Relaxed structures from a DFT study of Hf(NEtMe)4 adsorbed on β-Si3N4(0001) with 6.0 NH2 and 6.0 NH per nm²

They can include metastable forms and reference structures, such as a clean host or a free molecule. Learned potentials proposed many of the starting structures, and made any amorphous part.

A slab (C12H77HfN73Si45), relaxed in r2SCAN+rVV10 with the first 60 atoms held:
208
Lattice="13.1581 0 0 -6.5791 11.3953 0 0 0 33" pbc="T T F"
H 10.907 0.976 5
H 6.859 1.361 5
H 1.971 1.461 5
H 4.328 4.775 5
H 0.28 5.159 5
H 8.55 5.26 5
H -2.251 8.573 5
H 6.859 8.957 5
H 1.971 9.058 5
H 4.546 1.866 5.36
H -0.657 2.727 5.36
H 9.268 3.005 5.359
H -2.033 5.664 5.36
H 5.922 6.525 5.36
H 2.689 6.803 5.359
H 4.546 9.463 5.36
H -0.657 10.323 5.36
H -3.89 10.602 5.359
N 8.772 0 6.197
Si 10.487 0.212 6.197
Si 7.731 1.379 6.197
Si 1.52 2.207 6.197
N -0.203 2.392 6.197
N 4.609 2.426 6.197
N 8.752 2.779 6.197
N 2.193 3.798 6.197
Si 3.908 4.011 6.197
Si 1.152 5.177 6.197
Si 8.099 6.006 6.197
N -1.97 6.225 6.197
N 6.376 6.191 6.197
N 2.173 6.577 6.197
N -4.386 7.597 6.197
Si -2.672 7.809 6.197
Si 7.731 8.975 6.197
Si 1.52 9.804 6.197
N -0.203 9.989 6.197
N 4.609 10.023 6.197
N -4.406 10.375 6.197
N 4.386 0 7.649
N 10.985 1.02 7.649
N 1.97 1.372 7.649
N 6.782 1.406 7.649
Si 5.059 1.591 7.649
Si -1.152 2.42 7.649
Si 9.251 3.586 7.649
N -2.193 3.799 7.649
N 4.406 4.818 7.649
N 0.203 5.205 7.649
N 8.549 5.171 7.649
Si -1.52 5.389 7.649
Si 5.427 6.218 7.649
Si 2.672 7.384 7.649
N 4.386 7.597 7.649
N -2.173 8.617 7.649
N 1.97 8.969 7.649
N 6.782 9.003 7.649
Si 5.059 9.188 7.649
Si -1.152 10.017 7.649
Si -3.908 11.183 7.649
N 8.772 0 9.132
Si 10.493 0.2 9.102
Si 7.738 1.39 9.102
Si 1.505 2.208 9.103
N -0.22 2.392 9.094
N 4.617 2.413 9.095
N 8.76 2.792 9.095
N 2.193 3.798 9.132
Si 3.914 3.998 9.103
Si 1.16 5.189 9.101
Si 8.085 6.006 9.103
N -1.962 6.212 9.094
N 6.36 6.188 9.096
N 2.182 6.59 9.094
N -4.386 7.597 9.133
Si -2.665 7.797 9.102
Si 7.738 8.987 9.102
Si 1.506 9.804 9.102
N -0.22 9.989 9.095
N 4.617 10.009 9.095
N -4.399 10.39 9.095
N 10.991 1.001 10.557
N 1.947 1.377 10.558
N 6.795 1.421 10.557
Si 5.075 1.588 10.557
Si -1.163 2.409 10.556
Si 9.248 3.602 10.555
N -2.192 3.799 10.648
N 4.412 4.797 10.559
N 0.218 5.221 10.554
N 8.531 5.174 10.557
Si -1.501 5.386 10.555
Si 5.415 6.203 10.558
Si 2.668 7.398 10.555
N 4.387 7.595 10.649
N -2.169 8.601 10.557
N 1.951 8.972 10.557
N 6.794 9.015 10.557
Si 5.075 9.181 10.556
Si -1.165 10.007 10.556
Si -3.914 11.2 10.557
N 4.384 0.002 10.65
N -0.161 2.424 11.939
N 4.562 2.451 11.941
N 8.758 2.724 11.938
N 6.425 6.218 11.938
N -2.026 6.252 11.933
N 2.178 6.521 11.936
N -0.16 10.019 11.939
N 4.56 10.045 11.939
N -4.403 10.314 11.935
Si 10.476 0.223 12.018
Si 7.728 1.363 12.017
Si 1.534 2.208 12.026
Si 3.897 4.025 12.027
Si 1.145 5.16 12.02
Si 8.118 6.006 12.02
Si -2.684 7.825 12.019
Si 7.722 8.957 12.02
Si 1.534 9.805 12.018
N 2.192 3.796 12.192
N 8.771 7.596 12.189
N 2.193 11.393 12.183
H 4.135 1.814 12.613
H 9.516 2.676 12.618
H -0.494 3.118 12.608
H -2.438 5.618 12.616
H 2.94 6.471 12.613
H 6.082 6.892 12.622
H 4.142 9.412 12.62
H -3.65 10.276 12.621
H -0.498 10.697 12.621
N 10.921 1.125 13.424
N 6.725 1.303 13.424
N 2.076 1.356 13.418
N 4.346 4.927 13.423
N 0.129 5.106 13.401
N 8.677 5.173 13.433
N -2.238 8.72 13.434
N 6.722 8.893 13.432
N 2.089 8.966 13.425
H 1.772 0.401 13.54
H 11.902 1.34 13.531
H 6.061 2.056 13.536
H -0.55 5.843 13.522
H 1.776 8.013 13.542
H 8.359 4.221 13.558
H 5.322 5.139 13.564
H -1.255 8.921 13.556
H 6.054 9.64 13.561
H 10.517 0.787 14.287
H 7.222 1.116 14.284
H 2.149 1.858 14.295
H 3.863 4.72 14.289
H 0.533 4.809 14.28
H 8.58 5.707 14.286
H -2.647 8.365 14.287
H 7.223 8.69 14.286
H 2.01 9.49 14.286
H 4.328 1.222 14.899
H -1.29 3.573 15.039
H 3.271 6.862 15.042
H -0.035 2.356 15.135
H 4.677 2.883 15.39
H 1.657 6.262 15.436
C -0.631 3.046 15.737
H -1.963 5.513 15.715
C 4.363 1.903 15.758
H -0.56 6.58 15.82
C 2.629 6.513 15.863
H -3.858 11.362 15.933
H 5.207 5.837 16.071
H 5.14 1.526 16.442
N 3.065 1.978 16.413
H -1.269 2.454 16.415
C -1.256 5.977 16.406
H 0.493 0.771 16.534
N 0.24 3.945 16.472
N 3.217 5.365 16.54
H 2.495 7.362 16.553
C 2.638 0.641 16.801
C 4.571 5.702 16.963
Hf 2.175 3.691 17.106
H -1.818 6.646 17.062
C -0.514 4.932 17.241
C 1.214 0.591 17.33
H 5.242 3.69 17.461
H 4.557 6.684 17.464
H 3.332 0.236 17.558
H -5.577 11.006 17.761
H -1.236 4.42 17.9
C 5.213 4.691 17.899
H 0.178 5.462 17.91
H 1.037 1.329 18.121
H 6.243 4.982 18.109
H 4.674 4.629 18.845
N 2.235 3.684 19.153
H 1.966 5.767 19.234
H 2.973 1.747 19.339
C 2.046 4.909 19.907
C 2.681 2.581 19.985
H 0.727 1.786 20.487
H 3.595 2.876 20.531
H 1.146 4.901 20.537
H 2.907 5.102 20.568
C 1.645 2.092 20.995
H 2.029 1.239 21.558
H 1.388 2.873 21.712

A slab (C12H77HfN73Si45), relaxed in r2SCAN+rVV10 with the first 60 atoms held:
208
Lattice="13.1581 0 0 -6.5791 11.3953 0 0 0 33" pbc="T T F"
H 10.907 0.976 5
H 6.859 1.361 5
H 1.971 1.461 5
H 4.328 4.775 5
H 0.28 5.159 5
H 8.55 5.26 5
H -2.251 8.573 5
H 6.859 8.957 5
H 1.971 9.058 5
H 4.546 1.866 5.36
H -0.657 2.727 5.36
H 9.268 3.005 5.359
H -2.033 5.664 5.36
H 5.922 6.525 5.36
H 2.689 6.803 5.359
H 4.546 9.463 5.36
H -0.657 10.323 5.36
H -3.89 10.602 5.359
N 8.772 0 6.197
Si 10.487 0.212 6.197
Si 7.731 1.379 6.197
Si 1.52 2.207 6.197
N -0.203 2.392 6.197
N 4.609 2.426 6.197
N 8.752 2.779 6.197
N 2.193 3.798 6.197
Si 3.908 4.011 6.197
Si 1.152 5.177 6.197
Si 8.099 6.006 6.197
N -1.97 6.225 6.197
N 6.376 6.191 6.197
N 2.173 6.577 6.197
N -4.386 7.597 6.197
Si -2.672 7.809 6.197
Si 7.731 8.975 6.197
Si 1.52 9.804 6.197
N -0.203 9.989 6.197
N 4.609 10.023 6.197
N -4.406 10.375 6.197
N 4.386 0 7.649
N 10.985 1.02 7.649
N 1.97 1.372 7.649
N 6.782 1.406 7.649
Si 5.059 1.591 7.649
Si -1.152 2.42 7.649
Si 9.251 3.586 7.649
N -2.193 3.799 7.649
N 4.406 4.818 7.649
N 0.203 5.205 7.649
N 8.549 5.171 7.649
Si -1.52 5.389 7.649
Si 5.427 6.218 7.649
Si 2.672 7.384 7.649
N 4.386 7.597 7.649
N -2.173 8.617 7.649
N 1.97 8.969 7.649
N 6.782 9.003 7.649
Si 5.059 9.188 7.649
Si -1.152 10.017 7.649
Si -3.908 11.183 7.649
N 8.772 0 9.132
Si 10.493 0.2 9.103
Si 7.738 1.39 9.103
Si 1.506 2.208 9.103
N -0.22 2.391 9.095
N 4.617 2.412 9.095
N 8.759 2.792 9.094
N 2.194 3.798 9.132
Si 3.915 3.998 9.102
Si 1.16 5.189 9.101
Si 8.085 6.007 9.101
N -1.962 6.211 9.096
N 6.361 6.191 9.094
N 2.182 6.59 9.093
N -4.386 7.597 9.132
Si -2.665 7.797 9.103
Si 7.738 8.988 9.103
Si 1.505 9.805 9.102
N -0.219 9.988 9.095
N 4.618 10.011 9.095
N -4.399 10.389 9.095
N 10.989 1.001 10.557
N 1.952 1.375 10.557
N 6.795 1.419 10.558
Si 5.075 1.585 10.556
Si -1.165 2.406 10.556
Si 9.245 3.601 10.556
N 4.416 4.8 10.557
N 0.217 5.22 10.555
N 8.531 5.175 10.555
Si -1.504 5.385 10.557
Si 5.417 6.209 10.556
Si 2.672 7.402 10.551
N 4.39 7.601 10.646
N -2.167 8.598 10.558
N 1.951 8.972 10.555
N 6.796 9.02 10.559
Si 5.077 9.189 10.559
Si -1.163 10.004 10.558
Si -3.912 11.198 10.557
N -2.193 11.394 10.648
N -2.194 3.798 10.651
N -0.154 2.428 11.935
N 4.56 2.448 11.938
N 8.754 2.722 11.938
N -2.018 6.249 11.941
N 6.422 6.224 11.938
N 2.192 6.513 11.926
N -0.158 10.017 11.94
N 4.563 10.053 11.944
N -4.404 10.325 11.941
Si 10.472 0.23 12.025
Si 7.721 1.361 12.023
Si 1.539 2.208 12.021
Si 3.901 4.023 12.019
Si 1.154 5.161 12.011
Si 8.116 6.012 12.014
Si -2.68 7.824 12.022
Si 7.725 8.963 12.022
Si 1.537 9.8 12.021
N 2.197 3.796 12.183
N -4.385 7.6 12.185
N 2.189 11.391 12.193
H 4.141 1.816 12.618
H 9.524 2.66 12.605
H -0.487 3.116 12.608
H -2.439 5.617 12.622
H 2.95 6.465 12.606
H 6.082 6.901 12.62
H 4.144 9.417 12.623
H -3.649 10.285 12.625
H -0.497 10.693 12.624
N 10.909 1.16 13.406
N 6.718 1.305 13.43
N 2.09 1.378 13.434
N 4.346 4.922 13.428
N 0.161 5.11 13.422
N 8.675 5.17 13.418
N -2.239 8.721 13.432
N 2.097 8.933 13.405
N 6.725 8.895 13.432
H 11.885 1.384 13.53
H 6.038 2.044 13.54
H 8.359 4.215 13.517
H -0.508 5.858 13.544
H 1.799 7.971 13.488
H 1.769 0.431 13.575
H 5.328 5.121 13.553
H -1.259 8.927 13.569
H 6.06 9.644 13.568
H 10.453 0.955 14.286
H 7.209 1.119 14.293
H 2.031 1.919 14.286
H 3.929 4.586 14.285
H 0.665 4.919 14.277
H 8.554 5.686 14.279
H -2.675 8.401 14.286
H 7.223 8.682 14.286
H 2.03 9.419 14.286
H -1.612 3.617 14.651
H 2.04 11.086 15.179
H 9.942 3.423 15.342
H 6.877 3.632 15.346
H 4.427 10.485 15.259
C -2.229 3.883 15.518
H -2.395 4.969 15.49
H 12.605 0.944 15.764
H 6.341 5.235 15.876
H 0.332 3.39 16.14
C 6.617 4.235 16.22
H -0.351 5.819 16.228
H 6.688 10.771 16.245
C 4.531 10.862 16.29
C 2.159 11.191 16.269
C 12.48 0.104 16.451
H 7.915 0.421 16.622
N 10.023 0.379 16.605
H 5.735 3.793 16.687
H 8.623 4.835 16.716
H 2.034 10.19 16.713
N -1.663 3.414 16.773
H 4.462 9.97 16.936
C -0.281 3.773 16.978
C -0.036 5.275 17.12
C 7.791 4.308 17.195
H 1.026 5.479 17.278
H 12.632 0.476 17.47
Hf 10.131 2.173 17.604
N 8.269 3.017 17.653
H 0.074 3.262 17.879
H 6.428 1.975 17.952
H -0.592 5.676 17.97
H 7.495 4.925 18.062
C 7.313 2.325 18.5
H 7.775 1.439 18.954
H 4.401 11.007 19.086
H 6.962 2.964 19.325
N 10.724 1.659 19.498
H -2.015 4.37 19.475
H 9.435 4.095 19.846
C 11.047 0.31 19.922
C 10.451 4.007 20.241
H 12.065 0.249 20.337
C 10.772 2.572 20.625
H 3.781 11.353 20.706
H -1.384 2.536 21.085
H -2.624 4.665 21.106
H 10.072 2.241 21.411

A slab (C12H77HfN73Si45), relaxed in r2SCAN+rVV10 with the first 60 atoms held:
208
Lattice="13.1581 0 0 -6.5791 11.3953 0 0 0 33" pbc="T T F"
H 10.907 0.976 5
H 6.859 1.361 5
H 1.971 1.461 5
H 4.328 4.775 5
H 0.28 5.159 5
H 8.55 5.26 5
H -2.251 8.573 5
H 6.859 8.957 5
H 1.971 9.058 5
H 4.546 1.866 5.36
H -0.657 2.727 5.36
H 9.268 3.005 5.359
H -2.033 5.664 5.36
H 5.922 6.525 5.36
H 2.689 6.803 5.359
H 4.546 9.463 5.36
H -0.657 10.323 5.36
H -3.89 10.602 5.359
N 8.772 0 6.197
Si 10.487 0.212 6.197
Si 7.731 1.379 6.197
Si 1.52 2.207 6.197
N -0.203 2.392 6.197
N 4.609 2.426 6.197
N 8.752 2.779 6.197
N 2.193 3.798 6.197
Si 3.908 4.011 6.197
Si 1.152 5.177 6.197
Si 8.099 6.006 6.197
N -1.97 6.225 6.197
N 6.376 6.191 6.197
N 2.173 6.577 6.197
N -4.386 7.597 6.197
Si -2.672 7.809 6.197
Si 7.731 8.975 6.197
Si 1.52 9.804 6.197
N -0.203 9.989 6.197
N 4.609 10.023 6.197
N -4.406 10.375 6.197
N 4.386 0 7.649
N 10.985 1.02 7.649
N 1.97 1.372 7.649
N 6.782 1.406 7.649
Si 5.059 1.591 7.649
Si -1.152 2.42 7.649
Si 9.251 3.586 7.649
N -2.193 3.799 7.649
N 4.406 4.818 7.649
N 0.203 5.205 7.649
N 8.549 5.171 7.649
Si -1.52 5.389 7.649
Si 5.427 6.218 7.649
Si 2.672 7.384 7.649
N 4.386 7.597 7.649
N -2.173 8.617 7.649
N 1.97 8.969 7.649
N 6.782 9.003 7.649
Si 5.059 9.188 7.649
Si -1.152 10.017 7.649
Si -3.908 11.183 7.649
N 8.772 0 9.132
Si 10.493 0.201 9.103
Si 7.738 1.39 9.102
Si 1.506 2.208 9.102
N -0.219 2.392 9.095
N 4.617 2.413 9.095
N 8.76 2.792 9.095
N 2.193 3.799 9.131
Si 3.914 3.998 9.102
Si 1.159 5.189 9.102
Si 8.085 6.006 9.102
N -1.962 6.21 9.096
N 6.36 6.19 9.094
N 2.181 6.591 9.095
N -4.386 7.596 9.132
Si -2.665 7.796 9.101
Si 7.738 8.987 9.103
Si 1.506 9.805 9.102
N -0.219 9.989 9.095
N 4.618 10.011 9.095
N -4.399 10.389 9.095
N 10.99 1.002 10.558
N 1.951 1.376 10.556
N 6.795 1.419 10.557
Si 5.075 1.585 10.556
Si -1.163 2.408 10.557
Si 9.246 3.602 10.556
N 4.413 4.801 10.556
N 0.215 5.22 10.556
N 8.53 5.174 10.558
Si -1.505 5.387 10.559
Si 5.415 6.208 10.555
Si 2.668 7.401 10.556
N 4.386 7.599 10.647
N -2.168 8.598 10.554
N 1.953 8.973 10.556
N 6.796 9.019 10.558
Si 5.077 9.185 10.557
Si -1.163 10.004 10.556
Si -3.913 11.198 10.557
N -2.194 11.394 10.649
N -2.193 3.799 10.65
N -0.158 2.419 11.94
N 4.562 2.449 11.938
N 8.76 2.717 11.936
N 6.42 6.23 11.936
N -2.02 6.251 11.943
N 2.178 6.522 11.937
N -0.153 10.019 11.934
N 4.566 10.051 11.941
N -4.408 10.326 11.942
Si 10.478 0.227 12.021
Si 7.724 1.359 12.019
Si 1.536 2.207 12.02
Si 3.896 4.022 12.016
Si 1.149 5.16 12.015
Si 8.114 6.011 12.02
Si -2.683 7.826 12.018
Si 7.722 8.963 12.024
Si 1.539 9.805 12.02
N 2.193 3.796 12.179
N -4.387 7.601 12.188
N 2.195 11.394 12.187
H 4.143 1.817 12.619
H 9.523 2.661 12.611
H -0.497 3.097 12.622
H -2.448 5.622 12.623
H 2.935 6.476 12.619
H 6.083 6.92 12.608
H 4.156 9.417 12.626
H -3.646 10.279 12.618
H -0.498 10.69 12.621
N 10.916 1.131 13.431
N 6.722 1.295 13.429
N 2.1 1.381 13.429
N 4.344 4.925 13.419
N 0.146 5.094 13.421
N 8.658 5.156 13.417
N -2.234 8.747 13.407
N 6.725 8.885 13.432
N 2.097 8.971 13.429
H 8.376 4.185 13.455
H 5.327 5.132 13.522
H -0.518 5.846 13.539
H 1.794 0.429 13.57
H 11.896 1.333 13.568
H 6.058 2.046 13.557
H 1.787 8.019 13.56
H -1.254 8.936 13.556
H 6.067 9.633 13.595
H 10.48 0.811 14.284
H 7.227 1.1 14.283
H 2.047 1.917 14.283
H 3.948 4.587 14.286
H 0.64 4.898 14.281
H 8.458 5.617 14.299
H -2.701 8.488 14.262
H 7.203 8.611 14.28
H 2.032 9.505 14.284
H 6.067 6.423 15.054
H -4.26 10.021 15.12
H 6.848 4.098 15.184
H -2.028 5.143 15.173
H -2.956 6.624 15.336
H -2.902 11.051 15.57
H -1.233 6.654 15.689
C -2.141 6.043 15.796
H 9.202 3.628 15.865
C -3.749 10.488 15.965
C 6.226 6.424 16.142
C 7.151 4.222 16.237
H 8.125 2.302 16.33
H 6.35 7.467 16.442
H -4.44 11.198 16.425
C 8.365 3.352 16.511
N 7.377 5.626 16.53
H -2.469 8.847 16.529
H 5.299 6.051 16.607
H 6.295 3.857 16.833
H 0.322 5.443 16.933
C -3.284 9.434 16.967
H -1.57 3.827 17.191
N -2.463 5.721 17.173
N -4.323 8.518 17.402
H 7.1 9.766 17.372
H 8.696 3.44 17.551
Hf 8.879 6.483 17.638
C -1.566 4.762 17.779
H -2.85 9.952 17.842
C -0.126 5.251 17.91
C 7.73 9.19 18.063
H 0.489 4.503 18.416
H -0.084 6.179 18.486
H 7.077 8.461 18.559
H -1.958 4.511 18.77
H -5.073 9.884 18.843
H 6.909 4.623 19.065
N 8.463 5.947 19.567
H -2.162 6.984 19.759
C 7.422 5.012 19.946
H -3.299 8.334 19.885
C -2.913 7.453 20.403
H 7.83 4.158 20.508
H 6.665 5.486 20.59
C 9.13 6.478 20.742
H 9.545 5.645 21.335
H -2.409 7.79 21.31
H 8.398 6.976 21.4

A slab (C12H77HfN73Si45), relaxed in r2SCAN+rVV10 with the first 60 atoms held:
208
Lattice="13.1581 0 0 -6.5791 11.3953 0 0 0 33" pbc="T T F"
H 10.907 0.976 5
H 6.859 1.361 5
H 1.971 1.461 5
H 4.328 4.775 5
H 0.28 5.159 5
H 8.55 5.26 5
H -2.251 8.573 5
H 6.859 8.957 5
H 1.971 9.058 5
H 4.546 1.866 5.36
H -0.657 2.727 5.36
H 9.268 3.005 5.359
H -2.033 5.664 5.36
H 5.922 6.525 5.36
H 2.689 6.803 5.359
H 4.546 9.463 5.36
H -0.657 10.323 5.36
H -3.89 10.602 5.359
N 8.772 0 6.197
Si 10.487 0.212 6.197
Si 7.731 1.379 6.197
Si 1.52 2.207 6.197
N -0.203 2.392 6.197
N 4.609 2.426 6.197
N 8.752 2.779 6.197
N 2.193 3.798 6.197
Si 3.908 4.011 6.197
Si 1.152 5.177 6.197
Si 8.099 6.006 6.197
N -1.97 6.225 6.197
N 6.376 6.191 6.197
N 2.173 6.577 6.197
N -4.386 7.597 6.197
Si -2.672 7.809 6.197
Si 7.731 8.975 6.197
Si 1.52 9.804 6.197
N -0.203 9.989 6.197
N 4.609 10.023 6.197
N -4.406 10.375 6.197
N 4.386 0 7.649
N 10.985 1.02 7.649
N 1.97 1.372 7.649
N 6.782 1.406 7.649
Si 5.059 1.591 7.649
Si -1.152 2.42 7.649
Si 9.251 3.586 7.649
N -2.193 3.799 7.649
N 4.406 4.818 7.649
N 0.203 5.205 7.649
N 8.549 5.171 7.649
Si -1.52 5.389 7.649
Si 5.427 6.218 7.649
Si 2.672 7.384 7.649
N 4.386 7.597 7.649
N -2.173 8.617 7.649
N 1.97 8.969 7.649
N 6.782 9.003 7.649
Si 5.059 9.188 7.649
Si -1.152 10.017 7.649
Si -3.908 11.183 7.649
N 8.771 0 9.132
Si 10.492 0.2 9.101
Si 7.737 1.392 9.104
Si 1.506 2.207 9.102
N -0.219 2.391 9.095
N 4.618 2.412 9.095
N 8.761 2.792 9.095
N 2.192 3.798 9.131
Si 3.914 3.998 9.101
Si 1.159 5.189 9.102
Si 8.085 6.007 9.102
N -1.962 6.212 9.095
N 6.36 6.19 9.095
N 2.18 6.59 9.095
N -4.386 7.597 9.132
Si -2.665 7.798 9.103
Si 7.738 8.987 9.102
Si 1.505 9.805 9.102
N -0.22 9.989 9.096
N 4.617 10.01 9.094
N -4.398 10.389 9.096
N 10.99 1.002 10.555
N 1.95 1.375 10.558
N 6.798 1.425 10.56
Si 5.077 1.588 10.558
Si -1.164 2.408 10.556
Si 9.249 3.602 10.555
N -2.191 3.8 10.647
N 4.409 4.801 10.555
N 0.215 5.219 10.557
N 8.532 5.175 10.556
Si -1.505 5.387 10.556
Si 5.415 6.206 10.556
Si 2.665 7.4 10.557
N 4.384 7.596 10.648
N -2.167 8.599 10.558
N 1.951 8.973 10.556
N 6.794 9.016 10.556
Si 5.074 9.182 10.555
Si -1.162 10.005 10.559
Si -3.912 11.199 10.558
N 4.387 0 10.652
N -0.161 2.418 11.939
N 4.548 2.452 11.934
N 8.766 2.724 11.937
N 6.421 6.22 11.938
N -2.018 6.251 11.94
N 2.171 6.522 11.939
N -0.156 10.017 11.942
N 4.56 10.045 11.936
N -4.406 10.322 11.94
Si 10.477 0.223 12.016
Si 7.729 1.368 12.027
Si 1.533 2.208 12.02
Si 3.889 4.027 12.014
Si 1.14 5.162 12.021
Si 8.116 6.008 12.017
Si -2.682 7.824 12.021
Si 7.722 8.96 12.02
Si 1.54 9.806 12.02
N 8.773 0.001 12.189
N 2.186 3.798 12.184
N -4.387 7.598 12.184
H 4.124 1.819 12.612
H 9.519 2.686 12.622
H -0.501 3.095 12.622
H -2.434 5.618 12.623
H 2.926 6.478 12.622
H 6.083 6.9 12.618
H 4.138 9.411 12.615
H -3.649 10.276 12.622
H -0.489 10.711 12.612
N 10.932 1.114 13.426
N 6.714 1.327 13.41
N 2.094 1.378 13.43
N 4.333 4.931 13.418
N 0.139 5.09 13.431
N 8.674 5.175 13.427
N -2.241 8.728 13.429
N 6.722 8.888 13.429
N 2.113 8.972 13.421
H 11.918 1.302 13.543
H 6.009 2.045 13.495
H 5.316 5.136 13.531
H 1.784 0.426 13.567
H 8.356 4.224 13.552
H -0.525 5.839 13.568
H 1.795 8.025 13.57
H -1.261 8.936 13.557
H 6.051 9.632 13.559
H 10.526 0.759 14.281
H 7.098 1.084 14.314
H 2.036 1.915 14.284
H 3.931 4.586 14.279
H 0.642 4.882 14.284
H 8.566 5.707 14.28
H -2.667 8.405 14.287
H 7.224 8.691 14.284
H 2.082 9.516 14.271
H 4.788 0.218 14.825
H 0.104 10.316 15.21
H 9.091 2.353 15.367
H 6.435 4.208 15.441
H 11.539 2.66 15.605
H 6.049 5.918 15.675
H 9.497 3.994 15.832
C 4.787 0.514 15.882
H 4.333 1.505 15.954
H 2.226 11.341 16.032
C 9.485 2.953 16.195
C 6.275 4.984 16.196
C 0.191 10.631 16.264
N 6.136 0.533 16.43
H -2.44 11.197 16.42
C 10.921 2.532 16.495
H 4.191 4.601 16.552
H 2.105 9.658 16.571
H 7.209 5.114 16.745
C 1.659 10.65 16.663
H 10.963 1.485 16.809
H -0.34 9.86 16.85
C 5.135 4.614 17.126
N 8.58 2.842 17.32
H -1.804 3.139 17.292
H 1.784 10.962 17.707
Hf 6.813 1.95 17.755
N 5.305 3.331 17.776
H 5.002 5.41 17.88
H 3.225 2.971 17.959
H 9.014 4.789 18.046
C 8.893 3.755 18.405
C 4.138 3.006 18.575
H 9.802 3.485 18.958
H 4.244 2.029 19.056
H 8.076 3.776 19.145
H -1.352 11.254 19.088
H 3.965 3.743 19.374
N 6.924 1.002 19.566
C 5.896 0.047 19.935
H 8.828 1.627 20.128
H -0.243 10.474 20.22
C 7.959 1.135 20.576
H 5.271 0.383 20.775
H 8.302 0.134 20.885
H 7.216 2.928 21.534
C 7.527 1.919 21.813
H 6.689 1.438 22.319
H 8.348 1.998 22.53

The free adsorbate (C12H32HfN4), relaxed in r2SCAN+rVV10:
49
C12H32HfN4
Hf 0.152 0.068 -0.302
C -3.588 1.972 -0.371
C -2.941 0.614 -0.108
N -1.77 0.347 -0.921
C -2.078 0.108 -2.318
H -2.868 2.775 -0.198
H -3.946 2.054 -1.398
H -4.443 2.126 0.291
H -3.692 -0.179 -0.266
H -2.651 0.554 0.946
H -1.182 -0.223 -2.856
H -2.837 -0.682 -2.435
H -2.451 1.001 -2.838
C -0.209 -1.359 3.746
C 0.777 -0.858 2.693
N 0.203 0.057 1.729
C -0.22 1.324 2.296
H -1.069 -1.837 3.271
H -0.579 -0.544 4.369
H 0.27 -2.087 4.403
H 1.629 -0.378 3.204
H 1.187 -1.712 2.145
H -1.096 1.235 2.953
H -0.5 2.026 1.498
H 0.585 1.804 2.875
C -0.971 -2.962 -0.108
C 0.321 -2.988 -0.906
N 0.932 -1.678 -1.041
C 2.151 -1.761 -1.824
H -1.729 -2.347 -0.599
H -0.809 -2.556 0.896
H -1.373 -3.969 0.005
H 1.033 -3.678 -0.423
H 0.122 -3.416 -1.903
H 2.601 -0.775 -1.948
H 1.959 -2.169 -2.828
H 2.894 -2.419 -1.348
C 3.169 1.139 0.514
C 2.657 1.932 -0.676
N 1.311 1.568 -1.075
C 0.864 2.395 -2.18
H 4.206 1.403 0.727
H 3.136 0.061 0.321
H 2.575 1.337 1.407
H 3.343 1.791 -1.529
H 2.702 3.008 -0.438
H 1.522 2.29 -3.057
H 0.854 3.462 -1.911
H -0.149 2.127 -2.486
